Relaxed structures: Fm-3m HfN(100) on Pm-3m TiRu(110)

4 cells of HfN(100) on 3 of TiRu(110), with [001] along [1-10]; the film is strained by +1.8% and −4.0% in the plane and +0.6% along its normal. The learned potential PET-MAD placed the film on the substrate, for up to three pairs of terminations. DFT then relaxed up to 6 Å on each side of the interface, with the rest of the substrate held and the rest of the film rigid, and the same atoms of each slab alone.

The interface (24 Hf, 24 N, 18 Ru and 18 Ti atoms), relaxed in r2SCAN+rVV10:
84
Lattice="0 4.3326 0 -9.1908 0 0 0 0 38.4" pbc="T T F"
Ti -9.185 2.167 6.766
Ti -6.122 2.167 6.766
Ti -3.058 2.167 6.766
Ru -7.65 4.33 6.933
Ru -4.587 4.33 6.933
Ru -1.523 4.33 6.933
Ti -9.187 4.332 8.895
Ti -6.123 4.332 8.895
Ti -3.059 4.332 8.895
Ru -7.656 2.165 8.961
Ru -4.593 2.165 8.961
Ru -1.529 2.165 8.961
Ti -6.129 2.166 11.106
Ti -3.065 2.166 11.106
Ti -0.002 2.166 11.106
Ru -7.658 4.332 11.132
Ru -4.594 4.332 11.132
Ru -1.531 4.332 11.132
Ru -7.687 2.166 13.249
Ru -4.568 2.166 13.249
Ti -6.127 4.332 13.199
Ru -1.532 2.166 13.335
Ti -3.038 4.332 13.303
Ti -0.025 4.332 13.303
Ti -6.127 2.166 15.252
Ru -7.71 4.332 15.359
Ru -4.545 4.332 15.359
Ti -3.034 2.166 15.558
Ti -0.03 2.166 15.558
Ru -1.532 4.332 15.617
Ti -6.127 4.332 17.176
Ru -7.566 2.165 17.472
Ru -4.688 2.166 17.472
Ti -8.966 4.332 17.788
Ti -3.288 4.332 17.789
Ru -1.532 2.165 18.016
Hf -6.126 4.331 19.912
Hf -8.403 2.165 20.002
Hf -3.85 2.165 20.002
N -8.478 4.331 20.223
N -3.775 4.332 20.222
Hf -1.531 4.332 20.163
N -1.531 2.165 20.266
N -6.126 2.165 20.393
N -8.428 2.165 22.388
N -3.825 2.165 22.388
N -6.126 4.331 22.377
N -1.531 4.331 22.394
Hf -6.126 2.165 22.479
Hf -1.531 2.165 22.489
Hf -8.401 4.331 22.472
Hf -3.852 4.331 22.472
Hf -8.419 2.165 24.72
Hf -3.832 2.165 24.719
Hf -6.125 4.331 24.735
Hf -1.53 4.331 24.709
N -6.126 2.165 24.797
N -1.53 2.165 24.76
N -8.419 4.331 24.772
N -3.832 4.331 24.772
N -8.423 2.165 27.011
Hf -6.125 2.165 27.011
N -3.827 2.165 27.011
Hf -1.529 2.165 27.011
Hf -8.423 4.332 27.011
N -6.125 4.332 27.011
Hf -3.827 4.332 27.011
N -1.529 4.332 27.011
Hf -8.422 2.164 29.271
N -6.123 2.164 29.286
Hf -3.826 2.164 29.271
N -1.528 2.164 29.286
N -8.421 4.331 29.286
Hf -6.124 4.331 29.271
N -3.825 4.331 29.286
Hf -1.528 4.331 29.271
Hf -6.122 2.166 31.438
Hf -1.526 2.166 31.438
Hf -8.42 4.332 31.438
Hf -3.824 4.332 31.438
N -8.42 2.165 31.658
N -3.825 2.165 31.658
N -6.122 4.332 31.658
N -1.527 4.332 31.658

The strained slab of Fm-3m HfN(100) alone (24 Hf and 24 N atoms), relaxed in r2SCAN+rVV10:
48
Lattice="0 4.3326 0 -9.1908 0 0 0 0 25.6" pbc="T T F"
N -6.125 2.165 7.075
N -1.529 2.165 7.075
N -8.422 4.332 7.075
N -3.827 4.332 7.075
Hf -8.422 2.166 7.23
Hf -3.827 2.166 7.23
Hf -6.125 4.332 7.23
Hf -1.529 4.332 7.23
N -8.422 2.166 9.324
N -3.826 2.166 9.324
N -6.125 4.332 9.324
N -1.529 4.332 9.324
Hf -6.124 2.166 9.457
Hf -1.529 2.166 9.458
Hf -8.422 4.332 9.457
Hf -3.827 4.332 9.457
Hf -6.124 0 11.596
Hf -1.528 0 11.596
Hf -8.422 2.166 11.596
Hf -3.826 2.166 11.596
N -8.421 0 11.738
N -3.826 0 11.738
N -6.124 2.166 11.738
N -1.529 2.166 11.738
Hf -8.421 0 13.928
N -6.123 0 13.928
Hf -3.826 0 13.928
N -1.528 0 13.928
N -8.421 2.166 13.928
Hf -6.123 2.166 13.928
N -3.826 2.166 13.928
Hf -1.528 2.166 13.928
Hf -8.42 2.165 16.188
N -6.122 2.165 16.203
Hf -3.825 2.165 16.188
N -1.526 2.165 16.203
N -8.42 4.331 16.203
Hf -6.122 4.331 16.188
N -3.824 4.331 16.203
Hf -1.527 4.331 16.188
Hf -8.418 0 18.354
Hf -3.823 0 18.354
Hf -6.12 2.167 18.354
Hf -1.525 2.167 18.354
N -6.121 0 18.574
N -1.526 0 18.574
N -8.419 2.166 18.574
N -3.823 2.166 18.574
